Relaxed structures from a DFT study of these cases:
- (2,4-dimethylpentadienyl)(ethylcyclopentadienyl)ruthenium adsorbed on a full inhibitor layer of (dimethylamino)trimethylsilane (bound by SiMe3(NMe2) → SiC5H14N* + ½ H2; 1.9 per nm²) on bare Ru(0001)
- the reaction Ru(EtCp)(dmpd) → C14H19Ru* + H* (by C-H scission; Ru(EtCp)(dmpd) = (2,4-dimethylpentadienyl)(ethylcyclopentadienyl)ruthenium) at a full inhibitor layer of (dimethylamino)trimethylsilane (bound by SiMe3(NMe2) → SiC5H14N* + ½ H2; 1.9 per nm²) on bare Ru(0001)
- the reaction [C5H14NSi]* + Ru(EtCp)(dmpd) → dmpd* + [C5H14NSi]Ru(EtCp)* (Ru(EtCp)(dmpd) = (2,4-dimethylpentadienyl)(ethylcyclopentadienyl)ruthenium) at a full inhibitor layer of (dimethylamino)trimethylsilane (bound by SiMe3(NMe2) → SiC5H14N* + ½ H2; 1.9 per nm²) on bare Ru(0001)
- (2,4-dimethylpentadienyl)(ethylcyclopentadienyl)ruthenium adsorbed on a full inhibitor layer of (dimethylamino)trimethylsilane (bound by SiMe3(NMe2) → SiC5H14N* + ½ H2; 1.9 per nm²), less one molecule per cell, on bare Ru(0001)
- the reaction Ru(EtCp)(dmpd) → C14H19Ru* + H* (by C-H scission; Ru(EtCp)(dmpd) = (2,4-dimethylpentadienyl)(ethylcyclopentadienyl)ruthenium) at a full inhibitor layer of (dimethylamino)trimethylsilane (bound by SiMe3(NMe2) → SiC5H14N* + ½ H2; 1.9 per nm²), less one molecule per cell, on bare Ru(0001)

They can include metastable forms and reference structures, such as a clean host or a free molecule. Learned potentials proposed many of the starting structures, and made any amorphous part.

A slab (C29H62N3Ru101Si3), relaxed in r2SCAN+rVV10 with the first 50 atoms held:
198
Lattice="13.485 0 0 -6.7425 11.6784 0 0 0 30" pbc="T T F"
Ru 0 1.557 6
Ru 2.697 1.557 6
Ru 5.394 1.557 6
Ru 8.091 1.557 6
Ru 10.788 1.557 6
Ru -1.349 3.893 6
Ru 1.348 3.893 6
Ru 4.045 3.893 6
Ru 6.742 3.893 6
Ru 9.439 3.893 6
Ru -2.697 6.229 6
Ru 0 6.229 6
Ru 2.697 6.229 6
Ru 5.394 6.229 6
Ru 8.091 6.229 6
Ru -4.046 8.564 6
Ru -1.349 8.564 6
Ru 1.348 8.564 6
Ru 4.045 8.564 6
Ru 6.742 8.564 6
Ru -5.394 10.9 6
Ru -2.697 10.9 6
Ru 0 10.9 6
Ru 2.697 10.9 6
Ru 5.394 10.9 6
Ru 1.348 0.779 8.126
Ru 4.045 0.779 8.126
Ru 6.742 0.779 8.126
Ru 9.439 0.779 8.126
Ru 12.136 0.779 8.126
Ru 0 3.114 8.126
Ru 2.697 3.114 8.126
Ru 5.394 3.114 8.126
Ru 8.091 3.114 8.126
Ru 10.788 3.114 8.126
Ru -1.349 5.45 8.126
Ru 1.348 5.45 8.126
Ru 4.045 5.45 8.126
Ru 6.742 5.45 8.126
Ru 9.439 5.45 8.126
Ru -2.697 7.786 8.126
Ru 0 7.786 8.126
Ru 2.697 7.786 8.126
Ru 5.394 7.786 8.126
Ru 8.091 7.786 8.126
Ru -4.046 10.121 8.126
Ru -1.349 10.121 8.126
Ru 1.348 10.121 8.126
Ru 4.045 10.121 8.126
Ru 6.742 10.121 8.126
Ru 2.696 1.554 10.238
Ru 8.099 1.553 10.25
Ru 10.784 1.557 10.247
Ru 1.356 3.895 10.236
Ru 4.053 3.896 10.235
Ru 6.748 3.884 10.222
Ru 5.401 6.211 10.246
Ru -1.345 8.565 10.222
Ru 6.748 8.575 10.236
Ru -2.703 10.909 10.245
Ru -0.012 10.888 10.195
Ru 0.009 1.571 10.282
Ru 5.383 1.557 10.262
Ru -1.339 3.907 10.253
Ru 9.438 3.891 10.264
Ru -2.697 6.227 10.252
Ru -0.001 6.209 10.252
Ru 2.7 6.239 10.261
Ru 8.087 6.216 10.263
Ru -4.049 8.567 10.267
Ru 1.357 8.581 10.265
Ru 4.034 8.57 10.263
Ru -5.4 10.895 10.251
Ru 2.689 10.893 10.265
Ru 5.39 10.881 10.268
Ru 12.151 0.747 12.274
Ru 1.337 0.759 12.314
Ru 6.736 0.795 12.303
Ru 9.434 0.83 12.293
Ru 2.704 3.132 12.295
Ru 5.4 3.139 12.284
Ru 8.092 3.113 12.292
Ru 10.801 3.106 12.327
Ru 3.995 5.442 12.287
Ru 9.442 5.434 12.29
Ru 1.382 5.475 12.297
Ru 6.758 5.464 12.349
Ru 5.405 7.745 12.291
Ru -2.68 7.825 12.26
Ru 0.023 7.776 12.278
Ru 2.684 7.763 12.306
Ru 8.092 7.761 12.319
Ru -4.04 10.12 12.338
Ru -1.371 10.104 12.322
Ru 6.762 10.138 12.29
Ru 4.01 0.813 12.355
Ru -0.051 3.123 12.388
Ru -1.365 5.533 12.385
Ru 4.068 10.119 12.398
Ru 1.373 10.119 12.505
H 1.353 2.365 13.343
C -0.113 10.833 13.733
H 6.726 0.334 14.022
C 6.707 6.681 14.093
C -1.142 2.963 14.243
H 5.815 7.37 14.206
H 11.206 3.018 14.314
H 7.599 7.317 14.376
C 3.908 0.886 14.513
H 11.034 0.682 14.584
H -3.375 6.721 14.64
N 4.089 10.271 14.617
H -0.887 2.011 14.718
H 5.543 3.424 14.727
H 1.658 5.283 14.693
N -1.469 5.81 14.661
H 0.175 7.145 14.687
H -2.594 9.889 14.715
Si 2.254 10.316 14.683
H -0.394 10.502 14.743
H 4.914 0.609 14.83
H 4.251 4.635 14.833
H 10.072 4.954 14.817
H -1.422 7.915 14.827
H -4.367 9.462 14.781
H 5.823 11.449 14.776
H 3.707 1.901 14.866
H 7.85 3.245 14.99
C -3.593 10.187 15.024
C -2.875 5.861 15.107
C -0.823 7.048 15.127
H 4.211 8.23 15.081
H 5.752 9.117 15.144
C 4.761 11.491 15.051
C -3.827 11.609 15.062
H 8.91 1.13 15.163
C 5.147 4.249 15.337
Si -0.622 4.362 15.329
C 4.684 9.168 15.362
C 1.196 4.737 15.528
H 1.757 3.802 15.618
Si 6.402 5.599 15.634
H 2.024 7.954 15.575
C 8.685 0.209 15.707
C 1.825 0.464 15.822
H 1.802 1.549 15.89
C 1.785 8.961 15.921
H 7.673 9.411 15.917
H 7.64 0.273 16.016
C 8.152 3.514 16.009
H 9.231 3.326 16.082
H 0.707 9.002 16.096
H 4.695 11.609 16.14
H -2.942 5.982 16.194
H -0.722 7.061 16.224
H 4.828 3.826 16.296
N 7.851 4.901 16.29
H 1.359 5.322 16.44
H 4.566 9.328 16.442
H 9.291 0.191 16.619
H 7.654 2.819 16.705
C -5.755 11.441 16.745
H 4.61 6.87 16.778
C -5.747 10.016 16.813
H 2.278 9.127 16.884
C 5.654 6.645 17.006
H -0.829 10.725 16.981
H 11.251 3.661 17.137
C -1.233 4.094 17.091
Ru -3.748 10.776 17.098
H 5.386 1.697 17.218
H 6.17 7.589 17.186
H 12.77 0.947 17.345
H -0.553 3.402 17.594
C 8.33 5.303 17.599
H -1.235 5.019 17.677
H 9.385 5.032 17.713
H 8.249 6.383 17.734
H 7.22 9.587 17.667
C -1.65 10.684 17.684
C 0.235 0.589 17.755
H 3.097 2.505 17.827
H -2.103 8.48 17.826
H 5.664 6.072 17.938
H 0.812 1.464 18.064
C -2.319 9.493 18.129
C 4.995 1.548 18.23
C 4.525 0.133 18.355
H 7.785 4.812 18.423
C 3.925 2.588 18.535
H 4.331 3.599 18.471
H -6.734 11.673 18.641
H 5.846 1.692 18.908
C -3.308 9.897 19.072
C -3.248 11.312 19.213
H 3.524 2.462 19.542
H -4.002 9.241 19.576
H 2.859 0.227 19.853

A slab (C15H42N3Ru100Si3), relaxed in r2SCAN+rVV10 with the first 50 atoms held:
163
Lattice="13.485 0 0 -6.7425 11.6784 0 0 0 25" pbc="T T F"
Ru 0 1.557 6
Ru 2.697 1.557 6
Ru 5.394 1.557 6
Ru 8.091 1.557 6
Ru 10.788 1.557 6
Ru -1.349 3.893 6
Ru 1.348 3.893 6
Ru 4.045 3.893 6
Ru 6.742 3.893 6
Ru 9.439 3.893 6
Ru -2.697 6.229 6
Ru 0 6.229 6
Ru 2.697 6.229 6
Ru 5.394 6.229 6
Ru 8.091 6.229 6
Ru -4.046 8.564 6
Ru -1.349 8.564 6
Ru 1.348 8.564 6
Ru 4.045 8.564 6
Ru 6.742 8.564 6
Ru -5.394 10.9 6
Ru -2.697 10.9 6
Ru 0 10.9 6
Ru 2.697 10.9 6
Ru 5.394 10.9 6
Ru 1.348 0.779 8.126
Ru 4.045 0.779 8.126
Ru 6.742 0.779 8.126
Ru 9.439 0.779 8.126
Ru 12.136 0.779 8.126
Ru 0 3.114 8.126
Ru 2.697 3.114 8.126
Ru 5.394 3.114 8.126
Ru 8.091 3.114 8.126
Ru 10.788 3.114 8.126
Ru -1.349 5.45 8.126
Ru 1.348 5.45 8.126
Ru 4.045 5.45 8.126
Ru 6.742 5.45 8.126
Ru 9.439 5.45 8.126
Ru -2.697 7.786 8.126
Ru 0 7.786 8.126
Ru 2.697 7.786 8.126
Ru 5.394 7.786 8.126
Ru 8.091 7.786 8.126
Ru -4.046 10.121 8.126
Ru -1.349 10.121 8.126
Ru 1.348 10.121 8.126
Ru 4.045 10.121 8.126
Ru 6.742 10.121 8.126
Ru 2.693 1.561 10.242
Ru 10.782 1.553 10.246
Ru 1.357 3.896 10.222
Ru 6.744 3.882 10.222
Ru 5.4 6.209 10.246
Ru -1.344 8.566 10.235
Ru 6.748 8.575 10.234
Ru -5.404 10.899 10.249
Ru -2.698 10.906 10.248
Ru -0.007 10.892 10.201
Ru 8.095 1.549 10.251
Ru 0.007 1.575 10.26
Ru 5.388 1.559 10.263
Ru -1.335 3.91 10.255
Ru 4.051 3.895 10.263
Ru 9.435 3.89 10.265
Ru -2.699 6.226 10.25
Ru -0.002 6.214 10.256
Ru 2.7 6.24 10.264
Ru 8.088 6.211 10.26
Ru -4.046 8.566 10.253
Ru 1.351 8.584 10.273
Ru 4.029 8.573 10.262
Ru 2.688 10.891 10.269
Ru 5.389 10.881 10.268
Ru 1.372 0.759 12.298
Ru 3.989 0.804 12.294
Ru 6.731 0.778 12.315
Ru 9.43 0.825 12.293
Ru 12.169 0.758 12.265
Ru -0.025 3.116 12.337
Ru 2.696 3.104 12.292
Ru 5.385 3.122 12.321
Ru 8.106 3.108 12.29
Ru 10.809 3.104 12.321
Ru 4.002 5.435 12.296
Ru 9.441 5.427 12.291
Ru 1.383 5.46 12.294
Ru 5.405 7.75 12.283
Ru -2.7 7.838 12.274
Ru 0.023 7.771 12.287
Ru 2.682 7.768 12.311
Ru 8.097 7.77 12.32
Ru -4.039 10.136 12.308
Ru -1.422 10.091 12.35
Ru 6.784 10.142 12.29
Ru -1.369 5.526 12.387
Ru 6.743 5.476 12.362
Ru 4.074 10.125 12.416
Ru 1.369 10.12 12.528
C -0.155 10.828 13.747
H 6.656 0.323 14.047
C 6.7 6.763 14.041
H 6.059 2.826 14.238
C -1.091 2.912 14.181
H 5.832 7.491 14.156
H 11.251 2.955 14.26
H 7.616 7.396 14.286
H 10.946 0.741 14.603
H -0.836 1.962 14.657
H 1.664 5.205 14.703
N -1.468 5.747 14.675
H -3.369 6.66 14.71
H 0.181 7.068 14.74
Si 2.312 10.247 14.698
N 4.152 10.318 14.651
H -0.432 10.47 14.746
H 5.797 11.609 14.734
H 10.083 4.884 14.792
H -1.412 7.854 14.826
H 8.446 3.297 15.04
C -2.87 5.778 15.131
H 4.432 8.308 15.146
C 4.746 11.588 15.056
H 4.717 3.54 15.218
H 3.895 6.022 15.178
C -0.828 6.986 15.153
H 5.914 9.299 15.172
H 8.781 1.02 15.282
C 5.735 3.16 15.277
Si -0.608 4.287 15.312
C 4.843 9.277 15.405
C 1.201 4.656 15.534
H 2.167 7.832 15.474
H 1.749 3.711 15.611
Si 6.346 5.815 15.675
C 8.65 0.066 15.794
N 6.649 4.115 15.818
H 5.741 2.224 15.851
C 1.916 8.818 15.87
C 7.974 3.577 16.004
H 7.614 0.018 16.135
H 11.466 0.038 16.148
C 4.525 5.978 16.074
H 0.84 8.837 16.06
H -2.929 5.835 16.227
H -0.761 7.004 16.252
H 8.616 4.304 16.501
H 1.372 5.231 16.45
H 4.721 9.441 16.485
H 7.933 2.674 16.622
H 9.284 0.062 16.687
H 4.202 5.121 16.667
H 8.456 6.699 16.699
H 4.326 6.874 16.665
H 2.417 8.949 16.834
H 11.182 3.57 17.025
C -1.267 3.915 17.035
C 7.399 6.669 16.967
H 7.07 7.707 17.064
H -0.66 3.114 17.467
H -1.198 4.77 17.714
H 7.307 6.19 17.945

A slab (C24H48N2Ru101Si2), relaxed in r2SCAN+rVV10 with the first 50 atoms held:
177
Lattice="13.485 0 0 -6.7425 11.6784 0 0 0 27.5" pbc="T T F"
Ru 0 1.557 6
Ru 2.697 1.557 6
Ru 5.394 1.557 6
Ru 8.091 1.557 6
Ru 10.788 1.557 6
Ru -1.349 3.893 6
Ru 1.348 3.893 6
Ru 4.045 3.893 6
Ru 6.742 3.893 6
Ru 9.439 3.893 6
Ru -2.697 6.229 6
Ru 0 6.229 6
Ru 2.697 6.229 6
Ru 5.394 6.229 6
Ru 8.091 6.229 6
Ru -4.046 8.564 6
Ru -1.349 8.564 6
Ru 1.348 8.564 6
Ru 4.045 8.564 6
Ru 6.742 8.564 6
Ru -5.394 10.9 6
Ru -2.697 10.9 6
Ru 0 10.9 6
Ru 2.697 10.9 6
Ru 5.394 10.9 6
Ru 1.348 0.779 8.126
Ru 4.045 0.779 8.126
Ru 6.742 0.779 8.126
Ru 9.439 0.779 8.126
Ru 12.136 0.779 8.126
Ru 0 3.114 8.126
Ru 2.697 3.114 8.126
Ru 5.394 3.114 8.126
Ru 8.091 3.114 8.126
Ru 10.788 3.114 8.126
Ru -1.349 5.45 8.126
Ru 1.348 5.45 8.126
Ru 4.045 5.45 8.126
Ru 6.742 5.45 8.126
Ru 9.439 5.45 8.126
Ru -2.697 7.786 8.126
Ru 0 7.786 8.126
Ru 2.697 7.786 8.126
Ru 5.394 7.786 8.126
Ru 8.091 7.786 8.126
Ru -4.046 10.121 8.126
Ru -1.349 10.121 8.126
Ru 1.348 10.121 8.126
Ru 4.045 10.121 8.126
Ru 6.742 10.121 8.126
Ru 0.002 1.567 10.249
Ru 5.398 1.56 10.247
Ru 8.086 1.561 10.248
Ru 0.001 6.22 10.25
Ru -1.348 8.562 10.239
Ru 4.037 8.563 10.246
Ru -2.685 10.893 10.245
Ru 2.693 1.564 10.25
Ru 10.781 1.558 10.256
Ru -1.34 3.889 10.251
Ru 1.344 3.889 10.26
Ru 4.048 3.9 10.251
Ru 6.741 3.906 10.26
Ru 9.441 3.892 10.259
Ru -2.7 6.225 10.262
Ru 2.694 6.228 10.253
Ru 5.4 6.222 10.257
Ru 8.088 6.229 10.26
Ru -4.048 8.559 10.257
Ru 1.348 8.573 10.259
Ru 6.739 8.565 10.261
Ru -5.398 10.912 10.254
Ru 0.01 10.891 10.251
Ru 2.687 10.89 10.256
Ru 5.39 10.897 10.256
Ru 1.345 0.749 12.334
Ru 4.062 0.796 12.276
Ru 6.731 0.82 12.276
Ru 9.459 0.788 12.289
Ru 12.102 0.754 12.277
Ru 2.731 3.132 12.311
Ru 5.396 3.11 12.296
Ru 8.089 3.081 12.295
Ru 10.77 3.108 12.286
Ru 6.722 5.435 12.333
Ru 9.464 5.435 12.339
Ru -1.343 5.459 12.284
Ru 1.365 5.471 12.291
Ru 4.034 5.455 12.299
Ru -2.66 7.77 12.281
Ru -0.009 7.752 12.3
Ru 2.701 7.751 12.293
Ru 5.35 7.803 12.295
Ru 8.084 7.81 12.337
Ru -4.047 10.129 12.28
Ru -1.379 10.138 12.335
Ru 4.064 10.13 12.293
Ru 6.72 10.116 12.292
Ru -0.006 3.102 12.402
Ru 1.343 10.128 12.4
H 8.821 7.702 14.241
H 9.676 6.178 14.27
C 1.337 0.335 14.437
C -1.74 10.396 14.428
H 3.045 3.58 14.512
H 0.162 7.294 14.565
H 4.894 7.843 14.582
H 9.14 0.37 14.674
H 7.998 2.792 14.701
N -0.088 2.989 14.708
H 11.277 2.953 14.656
N 1.287 10.241 14.712
H -6.25 11.374 14.736
H -1.879 11.45 14.718
H 7.38 0.579 14.822
H 12.033 1.361 14.832
H -2.638 9.846 14.759
H -4.485 11.503 14.764
H 0.912 4.843 14.945
H -0.851 4.948 14.878
C 7.974 7.911 14.926
H 2.337 8.412 14.932
H 3.351 9.865 14.918
C 9.4 5.432 15.041
C -1.377 2.413 15.134
C 6.905 5.646 15.116
C 6.833 7.081 15.137
C 1.485 11.639 15.138
C 8.103 4.863 15.215
H 7.851 8.965 15.152
Si 1.258 1.936 15.344
C -0.012 4.355 15.262
H 10.235 4.805 15.333
C 2.4 9.449 15.272
C 2.837 2.933 15.383
H 5.983 5.127 15.361
C -0.305 7.801 15.426
Si -0.322 9.666 15.352
H 3.693 2.259 15.479
H -1.335 7.433 15.484
C 5.515 7.701 15.489
C 7.971 3.424 15.607
H 5.659 8.69 15.927
H 7.029 3.217 16.12
H 8.338 0.031 16.229
H 11.984 2.485 16.225
H 8.811 3.116 16.235
H 2.828 3.604 16.25
H 4.936 7.072 16.168
H 0.238 7.462 16.315
H -0.066 4.343 16.362
H 2.393 9.476 16.373
Ru 8.34 6.522 16.579
C 0.863 1.598 17.16
C -0.418 10.222 17.155
H 0.027 0.906 17.286
H -0.576 11.298 17.253
H 1.744 1.125 17.606
H 5.482 4.999 17.594
H -1.287 9.729 17.603
H 0.653 2.499 17.743
H -2.591 7.249 17.792
H 0.454 9.946 17.754
C -3.619 7.04 18.047
H -4.586 9.05 17.951
C 8.814 7.993 18.158
H 9.847 4.818 18.382
C 9.308 5.755 18.361
C 7.623 7.313 18.538
C 5.549 4.997 18.684
C 7.917 5.917 18.667
H 6.658 7.774 18.685
H 7.388 3.875 18.783
H 5.121 5.934 19.046
H 4.93 4.183 19.065
C 6.996 4.834 19.132
H 7.033 4.796 20.228

A slab (C24H48N2Ru101Si2), relaxed in r2SCAN+rVV10 with the first 50 atoms held:
177
Lattice="13.485 0 0 -6.7425 11.6784 0 0 0 27.5" pbc="T T F"
Ru 0 1.557 6
Ru 2.697 1.557 6
Ru 5.394 1.557 6
Ru 8.091 1.557 6
Ru 10.788 1.557 6
Ru -1.349 3.893 6
Ru 1.348 3.893 6
Ru 4.045 3.893 6
Ru 6.742 3.893 6
Ru 9.439 3.893 6
Ru -2.697 6.229 6
Ru 0 6.229 6
Ru 2.697 6.229 6
Ru 5.394 6.229 6
Ru 8.091 6.229 6
Ru -4.046 8.564 6
Ru -1.349 8.564 6
Ru 1.348 8.564 6
Ru 4.045 8.564 6
Ru 6.742 8.564 6
Ru -5.394 10.9 6
Ru -2.697 10.9 6
Ru 0 10.9 6
Ru 2.697 10.9 6
Ru 5.394 10.9 6
Ru 1.348 0.779 8.126
Ru 4.045 0.779 8.126
Ru 6.742 0.779 8.126
Ru 9.439 0.779 8.126
Ru 12.136 0.779 8.126
Ru 0 3.114 8.126
Ru 2.697 3.114 8.126
Ru 5.394 3.114 8.126
Ru 8.091 3.114 8.126
Ru 10.788 3.114 8.126
Ru -1.349 5.45 8.126
Ru 1.348 5.45 8.126
Ru 4.045 5.45 8.126
Ru 6.742 5.45 8.126
Ru 9.439 5.45 8.126
Ru -2.697 7.786 8.126
Ru 0 7.786 8.126
Ru 2.697 7.786 8.126
Ru 5.394 7.786 8.126
Ru 8.091 7.786 8.126
Ru -4.046 10.121 8.126
Ru -1.349 10.121 8.126
Ru 1.348 10.121 8.126
Ru 4.045 10.121 8.126
Ru 6.742 10.121 8.126
Ru 2.693 1.566 10.24
Ru 5.398 1.568 10.244
Ru 8.096 1.558 10.243
Ru 10.776 1.561 10.246
Ru -2.698 6.228 10.247
Ru -0.002 6.224 10.245
Ru 2.695 6.228 10.249
Ru -1.348 8.559 10.231
Ru 0.006 10.889 10.245
Ru 5.385 10.889 10.244
Ru 0.005 1.569 10.25
Ru -1.34 3.884 10.256
Ru 1.347 3.886 10.259
Ru 4.045 3.892 10.255
Ru 6.741 3.899 10.258
Ru 9.439 3.894 10.261
Ru 5.395 6.232 10.262
Ru 8.091 6.228 10.257
Ru -4.046 8.566 10.253
Ru 1.345 8.57 10.258
Ru 4.045 8.565 10.256
Ru 6.741 8.558 10.27
Ru -5.387 10.905 10.255
Ru -2.701 10.886 10.252
Ru 2.686 10.895 10.261
Ru 1.302 0.765 12.34
Ru 4.04 0.771 12.301
Ru 6.728 0.801 12.298
Ru 9.445 0.802 12.296
Ru 12.118 0.75 12.295
Ru 2.723 3.118 12.294
Ru 5.379 3.144 12.3
Ru 8.101 3.108 12.3
Ru 10.755 3.11 12.293
Ru 4.024 5.431 12.298
Ru 6.741 5.412 12.32
Ru 9.466 5.434 12.292
Ru -1.355 5.477 12.29
Ru 1.351 5.469 12.29
Ru -2.675 7.793 12.293
Ru -0.018 7.756 12.286
Ru 2.698 7.769 12.288
Ru 5.363 7.783 12.34
Ru 8.128 7.776 12.336
Ru -4.029 10.103 12.296
Ru 4.018 10.113 12.286
Ru 6.758 10.145 12.309
Ru -1.357 10.168 12.335
Ru 0.016 3.145 12.403
Ru 1.36 10.085 12.406
C 0.02 0.21 14.03
C -1.186 11.563 14.011
H 6.341 0.74 14.148
H 12.366 0.439 14.152
H 5.966 8.343 14.329
H 7.714 8.255 14.271
H 4.635 0.356 14.427
H 6.835 10.862 14.473
N 0.062 3.111 14.735
H 9.574 4.834 14.658
N 1.224 9.982 14.748
H -1.559 4.447 14.825
H 2.529 8.324 14.828
H 11.455 2.741 14.874
H 2.001 3.952 14.921
H 0.676 5.125 14.885
H 3.775 5.329 14.857
H 0.816 7.899 14.863
H 3.237 10.591 14.891
H 8.816 0.24 14.97
H 3.053 1.897 15.02
C 8.291 7.625 14.977
H -1.531 8.173 15.001
C -1.288 3.465 15.226
C 8.063 6.24 15.232
C 5.471 7.827 15.171
H -4.187 7.985 15.151
C 1.549 8.622 15.224
Si 0.595 1.46 15.288
C 0.984 4.141 15.262
C 6.746 5.681 15.286
Si -0.457 10.432 15.294
C 2.26 10.889 15.29
C 5.522 6.416 15.382
H 4.545 8.315 15.462
H 6.69 4.632 15.561
C 9.217 5.346 15.571
H 2.698 0.38 15.843
C 2.4 1.432 15.761
C 4.289 5.663 15.775
C -1.476 8.943 15.774
H -2.495 9.307 15.947
H 10.054 5.926 15.963
H -1.315 3.51 16.323
H 8.937 4.568 16.285
H 3.591 6.305 16.316
H 1.588 8.588 16.324
H 0.962 4.164 16.364
H 4.513 4.778 16.374
H 2.294 10.846 16.387
H 6.977 0.691 16.741
H 2.556 1.908 16.734
Ru 6.965 7.387 16.679
H -1.113 8.501 16.708
H 12.084 1.006 16.757
C -0.323 1.115 16.897
C -0.285 11.42 16.887
H 0.049 0.177 17.315
H -1.29 11.649 17.254
H 5.025 10.088 17.362
H -0.154 1.892 17.648
H -5.594 9.951 17.738
H 0.231 10.866 17.677
H 3.52 8.093 17.765
H -4.045 7.772 18.14
C 7.546 8.977 18.051
C 8.37 7.823 18.278
C 5.019 9.556 18.317
C 6.195 8.628 18.367
C 3.68 8.864 18.521
H 2.86 9.58 18.451
C 7.526 6.763 18.722
C 6.191 7.261 18.777
H 7.841 5.764 18.983
H 5.319 6.694 19.067
H 5.154 10.324 19.088
H 3.622 8.39 19.503

A slab (C10H28N2Ru100Si2), relaxed in r2SCAN+rVV10 with the first 50 atoms held:
142
Lattice="13.485 0 0 -6.7425 11.6784 0 0 0 25" pbc="T T F"
Ru 0 1.557 6
Ru 2.697 1.557 6
Ru 5.394 1.557 6
Ru 8.091 1.557 6
Ru 10.788 1.557 6
Ru -1.349 3.893 6
Ru 1.348 3.893 6
Ru 4.045 3.893 6
Ru 6.742 3.893 6
Ru 9.439 3.893 6
Ru -2.697 6.229 6
Ru 0 6.229 6
Ru 2.697 6.229 6
Ru 5.394 6.229 6
Ru 8.091 6.229 6
Ru -4.046 8.564 6
Ru -1.349 8.564 6
Ru 1.348 8.564 6
Ru 4.045 8.564 6
Ru 6.742 8.564 6
Ru -5.394 10.9 6
Ru -2.697 10.9 6
Ru 0 10.9 6
Ru 2.697 10.9 6
Ru 5.394 10.9 6
Ru 1.348 0.779 8.126
Ru 4.045 0.779 8.126
Ru 6.742 0.779 8.126
Ru 9.439 0.779 8.126
Ru 12.136 0.779 8.126
Ru 0 3.114 8.126
Ru 2.697 3.114 8.126
Ru 5.394 3.114 8.126
Ru 8.091 3.114 8.126
Ru 10.788 3.114 8.126
Ru -1.349 5.45 8.126
Ru 1.348 5.45 8.126
Ru 4.045 5.45 8.126
Ru 6.742 5.45 8.126
Ru 9.439 5.45 8.126
Ru -2.697 7.786 8.126
Ru 0 7.786 8.126
Ru 2.697 7.786 8.126
Ru 5.394 7.786 8.126
Ru 8.091 7.786 8.126
Ru -4.046 10.121 8.126
Ru -1.349 10.121 8.126
Ru 1.348 10.121 8.126
Ru 4.045 10.121 8.126
Ru 6.742 10.121 8.126
Ru 2.695 1.565 10.24
Ru 5.396 1.568 10.246
Ru 8.094 1.559 10.246
Ru 6.74 3.894 10.247
Ru -0.002 6.226 10.249
Ru -1.346 8.559 10.225
Ru 4.045 8.566 10.248
Ru -2.697 10.887 10.249
Ru 0.008 10.889 10.25
Ru 5.386 10.89 10.246
Ru 0.005 1.569 10.252
Ru 10.776 1.562 10.252
Ru -1.341 3.888 10.259
Ru 1.348 3.887 10.263
Ru 4.045 3.894 10.256
Ru 9.437 3.897 10.261
Ru -2.7 6.227 10.252
Ru 2.696 6.228 10.257
Ru 5.394 6.231 10.251
Ru 8.092 6.231 10.252
Ru -4.049 8.565 10.251
Ru 1.341 8.571 10.26
Ru 6.741 8.558 10.26
Ru -5.385 10.908 10.257
Ru 2.688 10.895 10.257
Ru 12.124 0.748 12.294
Ru 1.3 0.762 12.336
Ru 4.039 0.767 12.3
Ru 6.72 0.798 12.3
Ru 9.441 0.803 12.294
Ru 2.723 3.12 12.295
Ru 8.099 3.125 12.303
Ru 10.749 3.125 12.298
Ru 5.382 3.154 12.301
Ru 4.047 5.45 12.306
Ru 6.743 5.443 12.305
Ru -1.361 5.48 12.291
Ru 1.355 5.47 12.295
Ru 9.439 5.458 12.304
Ru -2.704 7.787 12.299
Ru -0.02 7.761 12.29
Ru 2.71 7.767 12.295
Ru 5.388 7.777 12.307
Ru 8.098 7.781 12.306
Ru -4.044 10.08 12.302
Ru 4.043 10.092 12.287
Ru 6.76 10.113 12.32
Ru -1.355 10.165 12.331
Ru 0.01 3.145 12.407
Ru 1.377 10.095 12.413
C 0.045 0.224 14.032
C -1.177 11.509 14.027
H 12.393 0.448 14.154
H 6.338 0.686 14.172
H 4.648 0.28 14.466
H 6.864 10.878 14.469
N 0.003 3.107 14.724
N 1.326 10.107 14.732
H 11.425 2.582 14.838
H -1.726 4.322 14.815
H -1.047 7.925 14.835
H 3.206 11.058 14.846
H 8.572 0.495 14.875
H 3.053 2.026 14.934
H 1.877 4.092 14.946
H 0.463 5.158 14.912
H 1.313 7.991 14.933
H 2.918 8.736 14.955
C -1.378 3.358 15.202
C 2.19 11.203 15.23
Si 0.618 1.485 15.287
C 0.843 4.196 15.276
C 1.88 8.851 15.289
Si -0.406 10.33 15.262
C -1.227 8.69 15.596
H -2.31 8.846 15.625
C 2.434 1.547 15.697
H 2.777 0.511 15.793
H -1.419 3.385 16.298
H 2.226 11.21 16.327
H 0.807 4.202 16.376
H 1.868 8.871 16.389
H -0.913 8.304 16.572
H 2.598 2.046 16.657
H 12.175 0.925 16.803
H 6.728 0.559 16.855
C -0.234 1.076 16.912
C -0.391 11.215 16.92
H 0.193 0.144 17.293
H -1.422 11.268 17.284
H -0.073 1.841 17.677
H 0.189 10.681 17.678
